Relaxed point defects in SrHgS2 (Pnma)

Each is one defect in a periodic cell, named by the atoms that it adds and removes. Nearby atoms may have rearranged, and its site needn't be the most stable one. Unless it was free, the lattice is the bulk crystal's, which may come from another functional.

Hg in place of one S atom (Hg17S31Sr16, charge +3, atomic moments summing to 0.6 μB), relaxed in r2SCAN:
64
Lattice="6.9677 -8.1766 0 6.9677 8.1766 0 0 0 14.7138" pbc="T T T"
S 5.303 -5.113 0.24
S 12.27 -1.122 0.234
S 5.302 -0.925 0.233
S 5.017 3.063 0.466
Hg 2.655 3.063 1.289
Hg 10.189 3.065 1.428
Hg 3.271 -0.997 1.483
Hg 10.237 -1.048 1.481
Sr 6.51 -7.272 1.974
Sr 6.51 -2.95 1.975
Sr 6.624 1.022 2.182
Sr 6.626 5.111 2.18
S 8.657 -1.145 3.225
S 1.69 -0.898 3.226
S 8.622 3.067 3.217
Hg 8.454 -5.111 3.759
S 5.375 -5.109 3.886
S 5.248 -1.117 4.102
S 12.214 -0.925 4.1
S 5.057 3.066 4.067
Sr 3.143 -3.098 5.059
Sr 10.112 1.057 5.06
Sr 10.457 -2.853 5.429
Sr 3.489 0.81 5.428
Hg 6.907 -1.11 5.782
Hg 6.686 3.065 5.831
Hg 6.905 7.245 5.782
S 8.643 -5.109 6.235
Hg 6.074 -5.105 6.276
S 8.803 3.068 6.967
S 1.908 -1.123 7.079
S 8.878 -0.92 7.08
S 5.136 -3.081 7.667
S 12.106 1.039 7.665
S 5.169 1.032 7.769
S 5.169 5.096 7.77
Hg 7.309 1.013 8.819
Hg 7.313 5.114 8.814
Hg 7.15 -7.206 8.932
Hg 7.15 -3.016 8.932
Sr 3.822 -0.999 9.609
Sr 10.789 -1.043 9.606
Sr 10.746 3.066 9.58
Sr 3.97 3.066 9.672
S 8.821 -3.1 10.57
S 8.827 1.017 10.634
S 1.853 1.055 10.572
S 8.826 5.115 10.634
S 5.324 -3.045 11.471
S 5.343 1.048 11.521
S 12.291 1.003 11.47
S 5.34 5.082 11.523
Sr 7.277 -5.11 12.478
Sr 7.323 -1.002 12.51
Sr 7.374 3.067 12.533
Sr 7.319 7.134 12.507
Hg 3.71 -3.061 13.212
Hg 10.678 1.02 13.212
Hg 10.776 -3.128 13.333
Hg 3.813 1.089 13.335
S 8.609 -3.11 14.428
S 8.617 0.995 14.432
S 1.644 1.064 14.425
S 8.617 5.136 14.43

Hg in place of one S atom (Hg17S31Sr16, charge +1, atomic moments summing to 0.6 μB), relaxed in r2SCAN:
64
Lattice="6.9677 -8.1766 0 6.9677 8.1766 0 0 0 14.7138" pbc="T T T"
S 5.298 -0.939 0.237
S 5.31 -5.11 0.27
S 12.29 -1.064 0.26
S 5.253 3.073 0.292
Hg 2.847 2.945 1.422
Hg 10.178 3.061 1.431
Hg 10.224 -1.063 1.461
Hg 3.24 -0.961 1.454
Sr 6.58 -7.222 2.013
Sr 6.535 -2.951 1.98
Sr 6.589 1.064 2.136
Sr 6.591 5.087 2.137
S 8.64 -1.092 3.212
S 1.677 -0.925 3.227
S 8.604 3.072 3.219
Hg 8.372 -4.866 3.87
S 5.249 -5.125 3.978
S 5.203 -1.072 4.095
S 12.179 -0.962 4.103
S 5.055 3.076 4.089
Sr 3.157 -3.098 5.078
Sr 10.114 1.053 5.074
Sr 10.384 -2.907 5.449
Sr 3.372 0.89 5.388
Hg 6.867 -1.086 5.771
Hg 6.712 3.065 5.81
Hg 6.864 7.2 5.791
Hg 6.348 -5.124 6.205
S 8.794 -5.136 6.851
S 8.808 3.066 6.974
S 1.893 -1.122 7.063
S 8.847 -0.924 7.068
S 5.139 -3.108 7.647
S 5.158 1.009 7.718
S 12.103 1.042 7.651
S 5.179 5.118 7.747
Hg 7.268 1.014 8.829
Hg 7.292 5.102 8.842
Hg 7.203 -7.2 8.855
Hg 7.192 -3.029 8.868
Sr 3.841 -1.02 9.587
Sr 10.808 -1.03 9.601
Sr 3.854 3.056 9.556
Sr 10.773 3.057 9.57
S 8.814 -3.071 10.569
S 1.845 1.011 10.57
S 8.818 1.023 10.614
S 8.834 5.098 10.628
S 5.331 -3.069 11.466
S 5.315 1.027 11.463
S 12.295 1.017 11.462
S 5.297 5.093 11.478
Sr 7.315 -5.118 12.5
Sr 7.327 -1.017 12.508
Sr 7.311 7.122 12.493
Sr 7.261 3.06 12.6
Hg 3.712 -3.06 13.196
Hg 10.679 1.012 13.193
Hg 10.763 -3.179 13.335
Hg 3.796 1.119 13.301
S 1.607 0.994 14.344
S 8.584 -3.099 14.392
S 8.628 0.994 14.411
S 8.63 5.129 14.418

Hg in place of one S atom (Hg17S31Sr16, charge -1, atomic moments summing to 0.5 μB), relaxed in r2SCAN:
64
Lattice="6.9677 -8.1766 0 6.9677 8.1766 0 0 0 14.7138" pbc="T T T"
Hg 5.502 3.036 0.068
S 5.293 -5.095 0.311
S 12.429 -0.983 0.326
S 5.353 -0.916 0.335
Hg 3.17 -0.837 1.331
Hg 10.16 3.029 1.438
Hg 10.378 -1.181 1.518
Hg 3.435 3.992 1.79
Sr 6.695 -7.105 2.161
Sr 6.636 -3.109 2.173
Sr 6.781 0.901 2.27
Sr 6.685 5.181 2.298
S 8.717 -1.084 3.227
S 1.714 -1.006 3.234
S 8.634 3.048 3.254
S 8.575 -5.154 3.379
S 5.088 -5.131 4.134
S 5.188 -1.042 4.107
S 5.219 3.009 4.122
S 12.14 -1.044 4.17
Sr 3.157 1.025 5.123
Sr 3.189 -3.069 5.177
Sr 10.137 -3.131 5.19
Sr 10.162 0.996 5.22
Hg 6.839 -5.142 5.726
Hg 6.777 -1.059 5.855
Hg 6.787 2.953 5.894
Hg 6.801 7.161 5.875
S 8.844 -1.074 7.032
S 1.904 -1.021 7.031
S 8.871 3.066 7.043
S 8.794 -5.152 7.096
S 5.098 1 7.644
S 5.07 -3.053 7.677
S 12.05 0.941 7.693
S 5.071 5.052 7.68
Hg 7.17 -7.152 8.838
Hg 7.163 -3.128 8.813
Hg 7.141 5.081 8.836
Hg 7.122 0.949 8.884
Sr 3.806 -1.018 9.539
Sr 10.788 3.032 9.475
Sr 10.781 -1.097 9.554
Sr 3.778 3.019 9.554
S 8.822 0.957 10.523
S 8.788 5.103 10.527
S 8.747 -3.104 10.576
S 1.782 0.983 10.6
S 5.277 1.029 11.405
S 5.259 -3.086 11.461
S 12.231 0.949 11.476
S 5.258 5.023 11.546
Sr 7.488 3.009 12.285
Sr 7.179 -0.992 12.53
Sr 7.252 7.086 12.546
Sr 7.194 -5.171 12.579
Hg 10.422 -3.39 13.14
Hg 3.572 1.53 13.151
Hg 3.705 -3.041 13.255
Hg 10.666 0.887 13.262
S 8.348 -3.013 14.316
S 1.528 0.884 14.391
S 8.555 1.053 14.363
S 8.563 5.017 14.375

Hg in place of one S atom (Hg17S31Sr16, charge -3, atomic moments summing to 0.6 μB), relaxed in r2SCAN:
64
Lattice="6.9677 -8.1766 0 6.9677 8.1766 0 0 0 14.7138" pbc="T T T"
Hg 5.661 2.949 0.111
S 5.232 -5.098 0.325
S 12.311 -0.975 0.318
S 5.274 -0.979 0.37
Hg 2.994 -0.614 1.151
Hg 10.161 -1.382 1.341
Hg 10.049 3.026 1.378
Hg 3.461 3.818 1.756
Sr 6.601 -7.142 2.185
Sr 6.588 -3.116 2.172
Sr 6.741 0.861 2.304
Sr 6.663 5.191 2.251
S 1.705 -1.017 3.227
S 8.685 -1.107 3.259
S 8.593 3.041 3.263
S 8.533 -5.19 3.377
S 12.112 -1.069 4.148
S 5.156 -1.042 4.135
S 5.223 3.005 4.145
S 5.063 -5.137 4.159
Sr 3.157 -3.07 5.148
Sr 3.132 1.019 5.104
Sr 10.12 -3.148 5.15
Sr 10.138 0.973 5.191
Hg 6.825 -5.147 5.752
Hg 6.806 7.126 5.831
Hg 6.772 -1.049 5.871
Hg 6.776 2.983 5.966
S 8.866 -1.101 7.012
S 1.908 -1.009 7.001
S 8.939 3.049 7.001
S 8.813 -5.15 7.086
S 5.119 1.009 7.608
S 5.112 5.026 7.608
S 5.14 -3.049 7.686
S 12.102 0.937 7.681
Hg 7.207 -7.195 8.865
Hg 7.203 -3.108 8.884
Hg 7.091 5.133 8.944
Hg 7.087 0.945 8.964
Sr 10.819 -1.097 9.543
Sr 10.841 3.038 9.471
Sr 3.866 -1.005 9.552
Sr 3.826 3.04 9.603
S 8.901 0.983 10.492
S 8.897 5.102 10.486
S 8.801 -3.089 10.628
S 1.84 0.979 10.612
S 5.362 0.979 11.297
S 5.367 5.14 11.302
S 5.295 -3.075 11.495
S 12.286 1.027 11.474
Sr 7.483 3.048 12.201
Sr 7.233 7.087 12.501
Sr 7.192 -0.952 12.555
Sr 7.287 -5.096 12.691
Hg 3.572 1.698 13.233
Hg 10.599 -3.609 13.317
Hg 10.743 0.879 13.301
Hg 3.776 -2.965 13.357
S 8.577 1.118 14.337
S 8.53 5.012 14.338
S 8.234 -2.857 14.433
S 1.282 0.822 14.448
